Relaxed structures: Fm-3m KCl(100) on R-3m KPrS2(10-14)

2 cells of KCl(100) on 1 of KPrS2(10-14), with [011] along [1-210]; the film is strained by −0.7% and −4.7% in the plane and +0.7% along its normal. The learned potential PET-MAD placed the film on the substrate, for up to three pairs of terminations. DFT then relaxed up to 6 Å on each side of the interface, with the rest of the substrate held and the rest of the film rigid, and the same atoms of each slab alone.

The interface (12 Cl, 18 K, 6 Pr and 12 S atoms), relaxed in r2SCAN+rVV10:
48
Lattice="4.2073 0 0 0 8.7677 0 0 0 48" pbc="T T F"
S 0.002 1.022 6.909
K 2.106 7.359 6.976
Pr 2.103 2.86 7.159
S 4.207 4.882 7.204
S 2.102 3.033 9.966
K 4.205 0.628 10.081
Pr 4.205 5.048 10.068
S 2.098 7.008 10.229
S 0 5.134 12.994
K 2.104 2.711 13.148
Pr 2.104 7.095 13.148
S 0 0.288 13.302
S 2.104 7.153 16.027
Pr 0 0.346 16.181
K 0 4.73 16.181
S 2.104 2.307 16.335
S 4.207 0.433 19.066
Pr 2.103 2.381 19.235
K 2.102 6.789 19.194
S 4.207 4.354 19.345
S 2.103 2.532 22.124
Pr 4.207 4.548 22.166
K 0 0.073 22.276
S 2.103 6.415 22.308
Cl 4.205 4.468 25.201
K 2.102 2.267 25.31
Cl 4.205 0.118 25.443
K 2.102 6.711 25.382
K 4.201 0.147 28.515
Cl 2.098 2.35 28.481
K 4.201 4.523 28.473
Cl 2.097 6.705 28.51
Cl 4.199 0.153 31.631
K 2.095 2.345 31.631
Cl 4.199 4.537 31.631
K 2.095 6.729 31.631
K 4.199 0.153 34.773
Cl 2.095 2.345 34.773
K 4.199 4.537 34.773
Cl 2.095 6.729 34.773
Cl 4.203 0.158 37.912
K 2.101 2.35 37.912
Cl 4.203 4.541 37.912
K 2.101 6.734 37.912
K 4.199 0.154 41.027
Cl 2.095 2.347 41.05
K 4.199 4.538 41.027
Cl 2.095 6.731 41.05

The strained slab of Fm-3m KCl(100) alone (12 Cl and 12 K atoms), relaxed in r2SCAN+rVV10:
24
Lattice="4.2073 0 0 0 8.7677 0 0 0 28.8" pbc="T T F"
Cl 4.202 0.172 6.56
K 2.099 2.365 6.566
Cl 4.202 4.558 6.556
K 2.099 6.749 6.579
K 4.198 0.176 9.694
Cl 2.093 2.367 9.691
K 4.198 4.558 9.689
Cl 2.093 6.751 9.695
Cl 4.196 0.177 12.825
K 2.092 2.369 12.825
Cl 4.196 4.561 12.825
K 2.092 6.753 12.825
K 4.196 0.177 15.967
Cl 2.092 2.369 15.967
K 4.196 4.561 15.967
Cl 2.092 6.753 15.967
Cl 4.2 0.181 19.107
K 2.099 2.373 19.107
Cl 4.2 4.565 19.107
K 2.099 6.757 19.107
K 4.197 0.178 22.221
Cl 2.092 2.37 22.244
K 4.197 4.562 22.221
Cl 2.092 6.754 22.244
